Relaxed structures from a DFT study of the solute Ag on the (111) surface of Ni (Fm-3m); unreconstructed, with the B step (close-packed, with a triangular microfacet), on the vicinal (332) surface with terraces 11.3 Å wide, one Ag per 7.3 Å of step

They can include metastable forms, forms that only their symmetry keeps from distorting, and reference structures, such as a clean host or a free molecule. Many lattices were held, and may come from another functional.

A slab (1 Ag and 80 Ni atoms, net moment 52.3 μB), relaxed in PBEsol with the first 39 atoms held:
81
Lattice="7.3442 0 0 0 11.4825 0 0 0 23.6" pbc="T T F"
Ni 1.224 7.307 5.502
Ni 3.672 7.307 5.502
Ni 6.12 7.307 5.502
Ni 0 9.395 5.871
Ni 2.448 9.395 5.871
Ni 4.896 9.395 5.871
Ni 1.224 0 6.24
Ni 3.672 0 6.24
Ni 6.12 0 6.24
Ni 0 2.088 6.609
Ni 2.448 2.088 6.609
Ni 4.896 2.088 6.609
Ni 1.224 4.175 6.978
Ni 3.672 4.175 6.978
Ni 6.12 4.175 6.978
Ni 0 6.263 7.348
Ni 2.448 6.263 7.348
Ni 4.896 6.263 7.348
Ni 1.224 8.351 7.717
Ni 3.672 8.351 7.717
Ni 6.12 8.351 7.717
Ni 0 10.439 8.086
Ni 2.448 10.439 8.086
Ni 4.896 10.439 8.086
Ni 1.224 1.044 8.455
Ni 3.672 1.044 8.455
Ni 6.12 1.044 8.455
Ni 0 3.132 8.824
Ni 2.448 3.132 8.824
Ni 4.896 3.132 8.824
Ni 1.224 5.219 9.193
Ni 3.672 5.219 9.193
Ni 6.12 5.219 9.193
Ni 0 7.307 9.562
Ni 2.448 7.307 9.562
Ni 4.896 7.307 9.562
Ni 1.224 9.395 9.931
Ni 3.672 9.395 9.931
Ni 6.12 9.395 9.931
Ni 0 11.475 10.298
Ni 2.445 11.48 10.291
Ni 4.899 11.48 10.291
Ni 1.223 2.085 10.662
Ni 3.672 2.087 10.663
Ni 6.121 2.085 10.662
Ni 0 4.169 11.031
Ni 2.448 4.168 11.029
Ni 4.896 4.168 11.029
Ni 1.223 6.25 11.401
Ni 6.121 6.25 11.401
Ni 3.672 6.251 11.409
Ni 0 8.344 11.809
Ni 2.445 8.344 11.783
Ni 4.899 8.344 11.783
Ni 3.672 10.444 12.126
Ni 1.216 10.429 12.164
Ni 6.129 10.429 12.164
Ni 0 1.034 12.504
Ni 2.45 1.041 12.485
Ni 4.894 1.041 12.485
Ni 1.224 3.132 12.862
Ni 3.672 3.138 12.863
Ni 6.121 3.132 12.862
Ni 0 5.246 13.269
Ni 2.451 5.24 13.268
Ni 4.893 5.24 13.268
Ni 1.259 7.262 13.607
Ni 3.672 7.303 13.621
Ni 6.085 7.262 13.607
Ni 2.497 9.398 13.956
Ni 4.847 9.398 13.956
Ni 3.672 0.014 14.315
Ni 1.253 0.063 14.33
Ni 6.091 0.063 14.33
Ag 0 9.328 14.405
Ni 0 2.083 14.692
Ni 2.453 2.083 14.688
Ni 4.891 2.083 14.688
Ni 1.224 4.123 14.987
Ni 3.672 4.12 14.991
Ni 6.12 4.123 14.987

A slab (1 Ag and 80 Ni atoms, net moment 52.2 μB), relaxed in PBEsol with the first 39 atoms held:
81
Lattice="7.3442 0 0 0 11.4825 0 0 0 23.6" pbc="T T F"
Ni 1.224 7.307 5.502
Ni 3.672 7.307 5.502
Ni 6.12 7.307 5.502
Ni 0 9.395 5.871
Ni 2.448 9.395 5.871
Ni 4.896 9.395 5.871
Ni 1.224 0 6.24
Ni 3.672 0 6.24
Ni 6.12 0 6.24
Ni 0 2.088 6.609
Ni 2.448 2.088 6.609
Ni 4.896 2.088 6.609
Ni 1.224 4.175 6.978
Ni 3.672 4.175 6.978
Ni 6.12 4.175 6.978
Ni 0 6.263 7.348
Ni 2.448 6.263 7.348
Ni 4.896 6.263 7.348
Ni 1.224 8.351 7.717
Ni 3.672 8.351 7.717
Ni 6.12 8.351 7.717
Ni 0 10.439 8.086
Ni 2.448 10.439 8.086
Ni 4.896 10.439 8.086
Ni 1.224 1.044 8.455
Ni 3.672 1.044 8.455
Ni 6.12 1.044 8.455
Ni 0 3.132 8.824
Ni 2.448 3.132 8.824
Ni 4.896 3.132 8.824
Ni 1.224 5.219 9.193
Ni 3.672 5.219 9.193
Ni 6.12 5.219 9.193
Ni 0 7.307 9.562
Ni 2.448 7.307 9.562
Ni 4.896 7.307 9.562
Ni 1.224 9.395 9.931
Ni 3.672 9.395 9.931
Ni 6.12 9.395 9.931
Ni 0 0.004 10.291
Ni 2.447 0.003 10.289
Ni 4.897 0.003 10.289
Ni 1.224 2.093 10.675
Ni 3.672 2.095 10.672
Ni 6.12 2.093 10.675
Ni 0 4.17 11.043
Ni 2.444 4.182 11.057
Ni 4.9 4.182 11.057
Ni 1.241 6.275 11.404
Ni 3.672 6.259 11.428
Ni 6.103 6.275 11.404
Ni 0 8.349 11.779
Ni 2.456 8.362 11.766
Ni 4.888 8.362 11.766
Ni 1.224 10.439 12.132
Ni 3.672 10.448 12.127
Ni 6.121 10.439 12.132
Ni 0 1.033 12.504
Ni 2.45 1.029 12.503
Ni 4.895 1.029 12.503
Ni 1.243 3.111 12.897
Ni 3.672 3.13 12.881
Ni 6.101 3.111 12.897
Ni 2.497 5.265 13.329
Ni 4.847 5.265 13.329
Ag 0 5.318 13.471
Ni 1.276 7.44 13.621
Ni 3.672 7.362 13.617
Ni 6.068 7.44 13.621
Ni 0 9.433 13.967
Ni 2.46 9.441 13.963
Ni 4.884 9.441 13.963
Ni 1.223 11.476 14.331
Ni 3.672 11.472 14.33
Ni 6.121 11.476 14.331
Ni 0 2.031 14.705
Ni 2.459 2.011 14.704
Ni 4.885 2.011 14.704
Ni 3.672 4.058 15.025
Ni 1.288 3.979 15.119
Ni 6.056 3.979 15.119

A slab (1 Ag and 80 Ni atoms, net moment 52.2 μB), relaxed in PBEsol with the first 39 atoms held:
81
Lattice="7.3442 0 0 0 11.4825 0 0 0 23.6" pbc="T T F"
Ni 1.224 7.307 5.502
Ni 3.672 7.307 5.502
Ni 6.12 7.307 5.502
Ni 0 9.395 5.871
Ni 2.448 9.395 5.871
Ni 4.896 9.395 5.871
Ni 1.224 0 6.24
Ni 3.672 0 6.24
Ni 6.12 0 6.24
Ni 0 2.088 6.609
Ni 2.448 2.088 6.609
Ni 4.896 2.088 6.609
Ni 1.224 4.175 6.978
Ni 3.672 4.175 6.978
Ni 6.12 4.175 6.978
Ni 0 6.263 7.348
Ni 2.448 6.263 7.348
Ni 4.896 6.263 7.348
Ni 1.224 8.351 7.717
Ni 3.672 8.351 7.717
Ni 6.12 8.351 7.717
Ni 0 10.439 8.086
Ni 2.448 10.439 8.086
Ni 4.896 10.439 8.086
Ni 1.224 1.044 8.455
Ni 3.672 1.044 8.455
Ni 6.12 1.044 8.455
Ni 0 3.132 8.824
Ni 2.448 3.132 8.824
Ni 4.896 3.132 8.824
Ni 1.224 5.219 9.193
Ni 3.672 5.219 9.193
Ni 6.12 5.219 9.193
Ni 0 7.307 9.562
Ni 2.448 7.307 9.562
Ni 4.896 7.307 9.562
Ni 1.224 9.395 9.931
Ni 3.672 9.395 9.931
Ni 6.12 9.395 9.931
Ni 0 0.001 10.292
Ni 2.448 0.001 10.292
Ni 4.896 -0.001 10.291
Ni 1.224 2.091 10.675
Ni 3.672 2.087 10.667
Ni 6.12 2.087 10.667
Ni 0.003 4.172 11.044
Ni 2.446 4.172 11.044
Ni 4.896 4.174 11.035
Ni 1.224 6.253 11.412
Ni 3.671 6.257 11.409
Ni 6.122 6.257 11.409
Ni 0.001 8.343 11.781
Ni 2.447 8.343 11.781
Ni 4.896 8.344 11.782
Ni 1.224 10.438 12.138
Ni 3.671 10.433 12.133
Ni 6.122 10.433 12.133
Ni 0.002 1.041 12.505
Ni 2.446 1.041 12.505
Ni 4.896 1.027 12.5
Ni 3.672 3.132 12.863
Ni 6.121 3.132 12.863
Ni 1.224 3.155 12.908
Ni 2.458 5.26 13.271
Ni 4.896 5.273 13.268
Ni 7.334 5.26 13.271
Ni 1.224 7.317 13.621
Ni 3.673 7.328 13.622
Ni 6.119 7.328 13.622
Ni 0.002 9.397 13.96
Ni 2.446 9.397 13.96
Ni 4.896 9.408 13.961
Ni 1.224 11.477 14.328
Ni 3.668 11.472 14.326
Ni 6.124 11.472 14.326
Ni 4.896 2.037 14.685
Ni 2.458 2.05 14.69
Ni 7.335 2.05 14.69
Ni 3.735 4.099 14.976
Ni 6.057 4.099 14.976
Ag 1.224 4.295 15.358

A slab (1 Ag and 81 Ni atoms, net moment 53 μB), relaxed in PBEsol with the first 39 atoms held:
82
Lattice="7.3442 0 0 0 11.4825 0 0 0 23.6" pbc="T T F"
Ni 1.224 7.307 5.502
Ni 3.672 7.307 5.502
Ni 6.12 7.307 5.502
Ni 0 9.395 5.871
Ni 2.448 9.395 5.871
Ni 4.896 9.395 5.871
Ni 1.224 0 6.24
Ni 3.672 0 6.24
Ni 6.12 0 6.24
Ni 0 2.088 6.609
Ni 2.448 2.088 6.609
Ni 4.896 2.088 6.609
Ni 1.224 4.175 6.978
Ni 3.672 4.175 6.978
Ni 6.12 4.175 6.978
Ni 0 6.263 7.348
Ni 2.448 6.263 7.348
Ni 4.896 6.263 7.348
Ni 1.224 8.351 7.717
Ni 3.672 8.351 7.717
Ni 6.12 8.351 7.717
Ni 0 10.439 8.086
Ni 2.448 10.439 8.086
Ni 4.896 10.439 8.086
Ni 1.224 1.044 8.455
Ni 3.672 1.044 8.455
Ni 6.12 1.044 8.455
Ni 0 3.132 8.824
Ni 2.448 3.132 8.824
Ni 4.896 3.132 8.824
Ni 1.224 5.219 9.193
Ni 3.672 5.219 9.193
Ni 6.12 5.219 9.193
Ni 0 7.307 9.562
Ni 2.448 7.307 9.562
Ni 4.896 7.307 9.562
Ni 1.224 9.395 9.931
Ni 3.672 9.395 9.931
Ni 6.12 9.395 9.931
Ni 0 11.481 10.292
Ni 2.448 11.481 10.292
Ni 4.896 11.481 10.292
Ni 1.223 2.086 10.666
Ni 3.673 2.086 10.666
Ni 6.12 2.087 10.67
Ni 0 4.176 11.043
Ni 2.448 4.176 11.043
Ni 4.896 4.176 11.043
Ni 1.222 6.259 11.41
Ni 3.675 6.259 11.41
Ni 6.12 6.254 11.423
Ni 2.448 8.35 11.776
Ni 4.898 8.348 11.777
Ni 7.342 8.348 11.777
Ni 1.227 10.434 12.145
Ni 3.669 10.434 12.145
Ni 6.12 10.436 12.141
Ni 0 1.033 12.506
Ni 2.448 1.033 12.505
Ni 4.896 1.033 12.506
Ni 1.221 3.13 12.863
Ni 3.675 3.13 12.863
Ni 6.12 3.137 12.869
Ni 2.448 5.244 13.26
Ni 4.899 5.257 13.296
Ni 7.342 5.257 13.296
Ni 1.206 7.348 13.604
Ni 3.69 7.348 13.604
Ni 6.12 7.331 13.62
Ni 2.448 9.399 13.988
Ni 4.9 9.41 13.968
Ni 7.341 9.41 13.968
Ni 1.224 11.481 14.334
Ni 3.672 11.481 14.334
Ni 6.12 11.479 14.332
Ni 0 2.062 14.688
Ni 2.448 2.061 14.687
Ni 4.896 2.062 14.688
Ni 1.219 4.099 15.014
Ni 3.677 4.099 15.014
Ni 6.12 4.102 15.004
Ag 2.448 6.337 15.621

A slab (1 Ag and 81 Ni atoms, net moment 53.2 μB), relaxed in PBEsol with the first 39 atoms held:
82
Lattice="7.3442 0 0 0 11.4825 0 0 0 23.6" pbc="T T F"
Ni 1.224 7.307 5.502
Ni 3.672 7.307 5.502
Ni 6.12 7.307 5.502
Ni 0 9.395 5.871
Ni 2.448 9.395 5.871
Ni 4.896 9.395 5.871
Ni 1.224 0 6.24
Ni 3.672 0 6.24
Ni 6.12 0 6.24
Ni 0 2.088 6.609
Ni 2.448 2.088 6.609
Ni 4.896 2.088 6.609
Ni 1.224 4.175 6.978
Ni 3.672 4.175 6.978
Ni 6.12 4.175 6.978
Ni 0 6.263 7.348
Ni 2.448 6.263 7.348
Ni 4.896 6.263 7.348
Ni 1.224 8.351 7.717
Ni 3.672 8.351 7.717
Ni 6.12 8.351 7.717
Ni 0 10.439 8.086
Ni 2.448 10.439 8.086
Ni 4.896 10.439 8.086
Ni 1.224 1.044 8.455
Ni 3.672 1.044 8.455
Ni 6.12 1.044 8.455
Ni 0 3.132 8.824
Ni 2.448 3.132 8.824
Ni 4.896 3.132 8.824
Ni 1.224 5.219 9.193
Ni 3.672 5.219 9.193
Ni 6.12 5.219 9.193
Ni 0 7.307 9.562
Ni 2.448 7.307 9.562
Ni 4.896 7.307 9.562
Ni 1.224 9.395 9.931
Ni 3.672 9.395 9.931
Ni 6.12 9.395 9.931
Ni 2.451 0.002 10.291
Ni 4.896 0.003 10.29
Ni 7.342 0.002 10.291
Ni 1.224 2.087 10.67
Ni 3.674 2.088 10.67
Ni 6.118 2.088 10.67
Ni 0 4.175 11.04
Ni 2.448 4.175 11.04
Ni 4.896 4.174 11.039
Ni 1.224 6.26 11.427
Ni 3.672 6.255 11.417
Ni 6.121 6.255 11.417
Ni 0 8.343 11.783
Ni 2.448 8.343 11.783
Ni 4.896 8.343 11.785
Ni 1.224 10.437 12.127
Ni 3.673 10.434 12.136
Ni 6.12 10.434 12.136
Ni 2.449 1.033 12.504
Ni 4.896 1.025 12.515
Ni 7.343 1.033 12.504
Ni 1.224 3.136 12.867
Ni 3.672 3.136 12.867
Ni 6.12 3.136 12.867
Ni 0 5.261 13.288
Ni 2.448 5.261 13.288
Ni 4.896 5.258 13.285
Ni 1.224 7.325 13.645
Ni 3.673 7.319 13.623
Ni 6.119 7.319 13.623
Ni 2.47 9.398 13.953
Ni 4.896 9.403 13.963
Ni 7.322 9.398 13.953
Ni 1.224 0.019 14.323
Ni 3.67 11.477 14.345
Ni 6.122 11.477 14.345
Ni 2.451 2.066 14.689
Ni 4.896 2.063 14.69
Ni 7.342 2.066 14.689
Ni 1.224 4.11 14.991
Ni 3.673 4.11 14.991
Ni 6.119 4.11 14.991
Ag 1.224 9.722 16.131

A slab (1 Ag and 81 Ni atoms, net moment 53.2 μB), relaxed in PBEsol with the first 39 atoms held:
82
Lattice="7.3442 0 0 0 11.4825 0 0 0 23.6" pbc="T T F"
Ni 1.224 7.307 5.502
Ni 3.672 7.307 5.502
Ni 6.12 7.307 5.502
Ni 0 9.395 5.871
Ni 2.448 9.395 5.871
Ni 4.896 9.395 5.871
Ni 1.224 0 6.24
Ni 3.672 0 6.24
Ni 6.12 0 6.24
Ni 0 2.088 6.609
Ni 2.448 2.088 6.609
Ni 4.896 2.088 6.609
Ni 1.224 4.175 6.978
Ni 3.672 4.175 6.978
Ni 6.12 4.175 6.978
Ni 0 6.263 7.348
Ni 2.448 6.263 7.348
Ni 4.896 6.263 7.348
Ni 1.224 8.351 7.717
Ni 3.672 8.351 7.717
Ni 6.12 8.351 7.717
Ni 0 10.439 8.086
Ni 2.448 10.439 8.086
Ni 4.896 10.439 8.086
Ni 1.224 1.044 8.455
Ni 3.672 1.044 8.455
Ni 6.12 1.044 8.455
Ni 0 3.132 8.824
Ni 2.448 3.132 8.824
Ni 4.896 3.132 8.824
Ni 1.224 5.219 9.193
Ni 3.672 5.219 9.193
Ni 6.12 5.219 9.193
Ni 0 7.307 9.562
Ni 2.448 7.307 9.562
Ni 4.896 7.307 9.562
Ni 1.224 9.395 9.931
Ni 3.672 9.395 9.931
Ni 6.12 9.395 9.931
Ni 0 0 10.292
Ni 2.451 0 10.292
Ni 4.893 0 10.292
Ni 1.225 2.087 10.67
Ni 3.672 2.091 10.666
Ni 6.119 2.087 10.67
Ni 0 4.174 11.04
Ni 2.448 4.174 11.041
Ni 4.896 4.174 11.041
Ni 1.224 6.256 11.418
Ni 3.672 6.257 11.416
Ni 6.12 6.256 11.418
Ni 0 8.344 11.782
Ni 2.448 8.346 11.789
Ni 4.897 8.346 11.789
Ni 1.226 10.435 12.132
Ni 6.118 10.435 12.132
Ni 3.672 10.43 12.151
Ni 0 1.035 12.501
Ni 2.448 1.032 12.505
Ni 4.896 1.032 12.505
Ni 1.221 3.133 12.871
Ni 3.672 3.135 12.868
Ni 6.123 3.133 12.871
Ni 0 5.257 13.286
Ni 2.449 5.259 13.286
Ni 4.895 5.259 13.286
Ni 1.226 7.315 13.624
Ni 3.672 7.325 13.624
Ni 6.118 7.315 13.624
Ni 0 9.378 13.948
Ni 2.442 9.402 13.983
Ni 4.903 9.402 13.983
Ni 1.247 0.011 14.322
Ni 3.672 0 14.334
Ni 6.097 0.011 14.322
Ni 0 2.055 14.707
Ni 2.452 2.067 14.692
Ni 4.893 2.067 14.692
Ni 1.223 4.109 14.992
Ni 3.672 4.112 14.992
Ni 6.121 4.109 14.992
Ag 0 10.43 16.246
